Relaxed point defects in ZnP2 (P21/c)

Each is one defect in a periodic cell, named by the atoms that it adds and removes. Nearby atoms may have rearranged, and its site needn't be the most stable one. Unless it was free, the lattice is the bulk crystal's, which may come from another functional.

One interstitial Fe atom (FeP32Zn16, charge +1, atomic moments summing to 2.9 μB), loosely relaxed in HSE06:
49
Lattice="7.1992 0 7.3583 1.6121 7.2645 -7.3586 -1.6121 7.2645 7.3586" pbc="T T T"
P 1.681 5.482 -4.442
Zn 1.701 9.047 -4.444
P 3.068 7.136 -4.203
Zn 4.031 6.483 -2.101
P 5.894 7.771 -1.58
P 0.852 5.402 -0.853
Zn 0.887 9.135 -0.873
Zn 0.889 1.84 -0.788
P 0.846 12.662 -0.791
P 2.198 7.124 -0.625
P 2.242 3.764 -0.528
P 2.235 11.017 -0.529
P 6.647 7.374 0.445
Fe 0.697 7.12 1.082
Zn 3.103 4.34 1.657
P 2.936 6.73 1.658
Zn 3.09 11.587 1.652
Zn 4.885 7.976 2.004
P 5.065 3.082 2.06
P 5.04 10.354 2.072
P 0.094 5.519 2.949
Zn 0.104 9.071 2.982
P 1.373 3.777 3.258
P 1.51 7.148 3.343
P 1.377 11.04 3.269
P 5.806 3.473 4.088
P 5.818 10.751 4.083
P 5.729 7.378 4.198
Zn 7.065 5.457 4.39
P 7.109 9.036 4.41
P 2.131 4.135 5.289
P 2.149 11.395 5.297
Zn 2.351 6.492 5.519
Zn 4.087 2.904 5.685
Zn 4.125 10.192 5.721
P 4.273 7.785 5.78
P 0.534 7.115 6.942
P 5.035 7.39 7.799
P 4.939 3.429 7.884
P 4.984 10.756 7.918
P 6.36 1.812 8.135
Zn 6.21 5.322 8.096
P 6.383 9.08 8.126
Zn 6.334 12.677 8.143
P 1.314 6.725 8.95
Zn 3.266 7.956 9.388
P 4.142 7.381 11.565
Zn 5.48 5.464 11.794
P 5.512 9.044 11.805

One interstitial Fe atom (FeP32Zn16, atomic moments summing to 2.2 μB), loosely relaxed in HSE06:
49
Lattice="7.1992 0 7.3583 1.6121 7.2645 -7.3586 -1.6121 7.2645 7.3586" pbc="T T T"
P 1.678 5.509 -4.43
Zn 1.704 9.072 -4.448
P 3.08 7.158 -4.231
Zn 3.982 6.521 -2.11
P 5.866 7.795 -1.579
Zn 0.891 9.124 -0.866
Zn 0.878 1.844 -0.811
P 0.838 5.389 -0.814
P 0.838 12.661 -0.78
P 2.212 7.102 -0.624
P 2.237 3.752 -0.548
P 2.235 11.018 -0.539
P 6.649 7.408 0.439
Fe 0.742 7.248 1.146
P 2.955 6.725 1.517
Zn 3.089 4.366 1.633
Zn 3.078 11.592 1.642
Zn 4.859 7.971 1.988
P 5.042 3.103 2.068
P 5.036 10.364 2.075
P 0.044 5.534 2.988
Zn 0.071 9.076 2.973
P 1.361 3.807 3.247
P 1.448 7.16 3.325
P 1.365 11.053 3.262
P 5.778 3.491 4.094
P 5.799 10.741 4.094
P 5.715 7.387 4.189
Zn 7.072 5.474 4.422
P 7.107 9.034 4.411
P 2.118 4.161 5.274
P 2.144 11.422 5.281
Zn 2.325 6.535 5.448
Zn 4.073 2.935 5.703
Zn 4.102 10.195 5.727
P 4.268 7.784 5.784
P 0.528 7.12 6.915
P 5.061 7.407 7.799
P 4.94 3.487 7.896
P 4.968 10.772 7.925
P 6.354 1.856 8.125
P 6.381 9.114 8.104
Zn 6.281 5.354 8.16
Zn 6.323 12.698 8.156
P 1.317 6.737 8.919
Zn 3.28 7.96 9.369
P 4.114 7.392 11.57
Zn 5.447 5.468 11.818
P 5.483 9.059 11.789

One interstitial Fe atom (FeP32Zn16, charge -1, atomic moments summing to 1.9 μB), loosely relaxed in HSE06:
49
Lattice="7.1992 0 7.3583 1.6121 7.2645 -7.3586 -1.6121 7.2645 7.3586" pbc="T T T"
P 1.671 5.475 -4.439
Zn 1.683 9.058 -4.431
P 3.054 7.137 -4.213
Zn 4.004 6.524 -2.088
P 5.904 7.781 -1.579
Zn 0.865 9.129 -0.852
Zn 0.879 1.869 -0.792
P 0.839 5.462 -0.838
P 0.84 12.69 -0.797
P 2.216 7.152 -0.63
P 2.225 3.803 -0.529
P 2.221 11.033 -0.541
P 6.633 7.407 0.484
Fe 0.758 7.135 1.092
P 2.951 6.727 1.638
Zn 3.084 11.589 1.643
Zn 3.11 4.365 1.665
P 5.074 3.103 2.046
Zn 4.86 8.01 1.996
P 5.054 10.381 2.063
P 0.054 5.484 2.94
Zn 0.075 9.054 2.964
P 1.371 3.778 3.268
P 1.465 7.122 3.298
P 1.37 11.035 3.267
P 5.781 3.485 4.099
P 5.772 10.759 4.111
P 5.725 7.409 4.154
Zn 7.049 5.479 4.408
P 7.092 9.064 4.421
P 2.128 4.171 5.288
P 2.133 11.419 5.288
Zn 2.333 6.551 5.456
Zn 4.077 2.898 5.685
Zn 4.087 10.162 5.716
P 4.294 7.782 5.788
P 0.539 7.14 6.931
P 4.943 3.468 7.846
P 5.037 7.413 7.844
P 4.975 10.766 7.862
P 6.351 1.845 8.137
Zn 6.234 5.355 8.117
Zn 6.314 12.698 8.139
P 6.378 9.103 8.154
P 1.307 6.736 8.94
Zn 3.272 7.987 9.365
P 4.128 7.404 11.524
Zn 5.451 5.475 11.786
P 5.495 9.06 11.802

One interstitial Fe atom (FeP32Zn16, charge +2), loosely relaxed in HSE06:
49
Lattice="7.1992 0 7.3583 1.6121 7.2645 -7.3586 -1.6121 7.2645 7.3586" pbc="T T T"
Zn 1.701 9.057 -4.462
P 1.679 5.495 -4.427
P 3.077 7.153 -4.225
Zn 4.032 6.485 -2.135
P 5.887 7.762 -1.585
Zn 0.882 1.852 -0.783
P 0.912 5.49 -0.768
Zn 0.88 9.169 -0.814
P 0.87 12.666 -0.802
P 2.24 3.766 -0.508
P 2.24 7.186 -0.485
P 2.27 11.032 -0.549
P 6.642 7.375 0.436
Fe 0.515 6.845 1.033
P 2.958 6.657 1.589
Zn 3.113 4.255 1.666
Zn 3.088 11.594 1.659
Zn 4.912 7.942 2.028
P 5.081 3.077 2.091
P 4.997 10.313 2.122
P 0.121 5.581 2.92
Zn 0.074 9.109 2.906
P 1.358 3.796 3.231
P 1.516 7.212 3.193
P 1.366 11.05 3.273
P 5.851 3.446 4.111
P 5.84 10.712 4.108
P 5.752 7.356 4.219
Zn 7.084 5.445 4.448
P 7.148 8.997 4.43
P 2.14 4.168 5.25
P 2.132 11.395 5.296
Zn 2.367 6.534 5.499
Zn 4.061 2.885 5.632
Zn 4.109 10.188 5.72
P 4.334 7.767 5.824
P 0.545 7.133 6.924
P 5.186 7.479 7.842
P 4.83 3.363 7.877
P 4.918 10.833 7.897
P 6.332 1.826 8.128
Zn 6.008 5.248 8.102
P 6.389 9.262 8.129
Zn 6.34 12.702 8.142
P 1.337 6.73 8.929
Zn 3.308 7.945 9.405
P 4.143 7.359 11.577
Zn 5.476 5.441 11.778
P 5.542 8.999 11.807

One interstitial Fe atom (FeP32Zn16, charge +4), relaxed in HSE06:
49
Lattice="7.1992 0 7.3583 1.6121 7.2645 -7.3586 -1.6121 7.2645 7.3586" pbc="T T T"
Fe 2.101 6.901 -6.349
P 1.715 5.602 -4.457
Zn 1.739 9.136 -4.417
P 3.119 7.225 -4.194
Zn 3.976 6.539 -1.911
P 5.921 7.788 -1.587
Zn 0.929 1.893 -0.808
P 0.865 5.431 -0.819
Zn 0.942 9.117 -0.763
P 0.907 12.786 -0.783
P 2.256 3.79 -0.572
P 2.169 7.143 -0.463
P 2.228 11.06 -0.523
P 6.725 7.425 0.443
Zn 3.077 4.358 1.631
P 2.93 6.745 1.554
Zn 3.113 11.561 1.635
Zn 4.863 7.973 2.026
P 4.978 3.078 2.09
P 5.059 10.357 2.056
P 0.046 5.511 2.908
Zn 0.133 9.097 2.907
P 1.441 7.167 3.102
P 1.363 3.822 3.25
P 1.353 11.095 3.19
P 5.821 3.512 4.07
P 5.823 10.775 4.076
P 5.762 7.391 4.221
Zn 7.096 5.477 4.41
P 7.09 9.071 4.446
Zn 2.407 6.5 5.178
P 2.116 11.45 5.221
P 2.115 4.157 5.281
Zn 4.018 10.166 5.603
Zn 4.073 2.93 5.688
P 4.241 7.789 5.735
P 0.642 7.201 6.845
P 4.99 7.336 7.753
P 4.947 3.552 7.895
P 4.834 10.641 7.858
P 6.324 1.907 8.128
Zn 6.346 5.43 8.12
P 6.256 9.043 8.104
Zn 6.029 12.508 8.111
P 1.341 6.688 8.908
Zn 3.256 7.977 9.366
P 4.149 7.384 11.554
Zn 5.479 5.48 11.801
P 5.485 9.066 11.773

One interstitial Fe atom (FeP32Zn16, charge -2, atomic moments summing to 3.5 μB), loosely relaxed in HSE06:
49
Lattice="7.1992 0 7.3583 1.6121 7.2645 -7.3586 -1.6121 7.2645 7.3586" pbc="T T T"
P 1.683 5.357 -4.414
Zn 1.724 9.127 -4.371
P 2.968 7.103 -4.304
Zn 3.825 6.602 -2.216
P 5.796 7.82 -1.835
Zn 0.791 1.8 -0.847
P 0.799 5.382 -0.813
Zn 0.86 9.079 -0.764
P 0.798 12.671 -0.808
P 2.172 3.712 -0.569
P 2.155 7.081 -0.619
P 2.202 11.025 -0.535
Fe 5.556 6.316 -0.147
P 3.49 6.46 0.98
P 6.957 7.391 1.341
Zn 3.018 4.266 1.632
Zn 3.056 11.595 1.649
P 4.999 3.064 2.054
Zn 4.771 8.028 2.122
P 5.027 10.381 2.095
P 0.084 5.538 2.968
Zn 0.105 8.981 3.004
P 1.472 7.164 3.235
P 1.387 3.822 3.334
P 1.416 10.975 3.306
P 5.747 3.472 4.071
P 5.775 10.736 4.139
P 5.668 7.374 4.231
Zn 7.051 5.451 4.405
P 7.077 9.018 4.46
P 2.135 11.426 5.324
P 2.138 4.225 5.355
Zn 2.208 6.632 5.36
Zn 4.047 2.888 5.694
Zn 4.058 10.136 5.738
P 4.235 7.752 5.844
P 0.483 7.121 6.908
P 5.052 7.393 7.831
P 4.928 3.483 7.898
P 4.926 10.748 7.904
P 6.407 1.925 8.21
Zn 6.34 5.397 8.202
P 6.359 9.111 8.19
Zn 6.391 12.593 8.201
P 1.258 6.74 8.909
Zn 3.263 7.935 9.306
P 4.091 7.367 11.425
Zn 5.462 5.467 11.752
P 5.443 9.027 11.753
